Relaxed surfaces of Sc3AlC (Pm-3m)

Miller indices refer to the conventional cell with roughly a = 4.5 Å. A slab's termination, or an adsorbate's site, needn't be the most stable one. Unless it was free, the lattice is the bulk crystal's, which may come from another functional.

A (100) slab (3 Al, 3 C and 9 Sc atoms), relaxed in r2SCAN with the first 5 atoms held:
15
Lattice="4.5023 0 0 0 4.5023 0 0 0 26.1559" pbc="T T F"
Sc 2.251 0 11.952
Sc 0 2.251 11.952
C 2.251 2.251 11.952
Al 0 0 14.204
Sc 2.251 2.251 14.204
Sc 2.251 0 7.495
Sc 0 2.251 7.495
C 2.251 2.251 7.498
Al 0 0 9.678
Sc 2.251 2.251 9.699
Sc 2.251 0 16.44
Sc 0 2.251 16.44
C 2.251 2.251 16.465
Al 0 0 18.392
Sc 2.251 2.251 18.613

A (110) slab (5 Al, 5 C and 15 Sc atoms), relaxed in r2SCAN:
25
Lattice="4.5023 0 0 0 6.3673 0 0 0 30.8182" pbc="T T F"
Sc 2.251 1.904 7.845
C 2.251 0.131 8.973
Sc 0 6.326 9.034
Al 0 3.011 9.248
Sc 2.251 4.643 10.465
Sc 2.251 1.461 10.774
C 2.251 3.185 12.229
Al 0 6.331 12.232
Sc 0 3.175 12.256
Sc 2.251 4.807 13.778
Sc 2.251 1.626 13.855
C 2.251 0.006 15.409
Al 0 3.199 15.409
Sc 0 6.364 15.409
Sc 2.251 1.626 16.963
Sc 2.251 4.807 17.041
Sc 0 3.175 18.562
C 2.251 3.185 18.589
Al 0 6.331 18.586
Sc 2.251 1.461 20.044
Sc 2.251 4.643 20.353
Al 0 3.011 21.57
C 2.251 0.131 21.845
Sc 0 6.326 21.784
Sc 2.251 1.904 22.974

A (310) slab (8 Al, 8 C and 24 Sc atoms), relaxed in r2SCAN with the first 12 atoms held:
40
Lattice="4.5023 0 0 0 14.2377 0 0 0 26.2901" pbc="T T F"
Sc 2.251 2.136 11.721
Sc 2.251 9.254 11.721
Sc 0 0 12.433
C 2.251 0 12.433
Al 0 7.119 12.433
Sc 2.251 4.983 13.145
Sc 2.251 12.102 13.145
Al 0 2.848 13.857
Sc 0 9.966 13.857
C 2.251 9.966 13.857
Sc 2.251 0.712 14.569
Sc 2.251 7.831 14.569
Sc 2.251 0.632 7.6
C 2.251 12.894 8.166
Sc 0 12.816 8.294
Al 0 5.633 8.551
Sc 2.251 10.699 8.911
Sc 2.251 3.628 8.956
Al 0 1.41 9.536
Sc 0 8.56 9.558
C 2.251 8.669 9.627
Sc 2.251 6.461 10.19
Sc 2.251 13.516 10.336
C 2.251 4.249 10.996
Al 0 11.404 10.994
Sc 0 4.257 11.05
Sc 0 5.726 15.254
C 2.251 5.698 15.28
Al 0 12.829 15.297
Sc 2.251 3.565 15.904
Sc 2.251 10.501 16.115
Al 0 8.428 16.495
Sc 0 1.448 16.663
C 2.251 1.446 16.787
Sc 2.251 6.386 17.339
Sc 2.251 13.446 17.349
Al 0 4.206 17.821
C 2.251 11.46 18.038
Sc 0 11.267 18.115
Sc 2.251 2.451 18.672
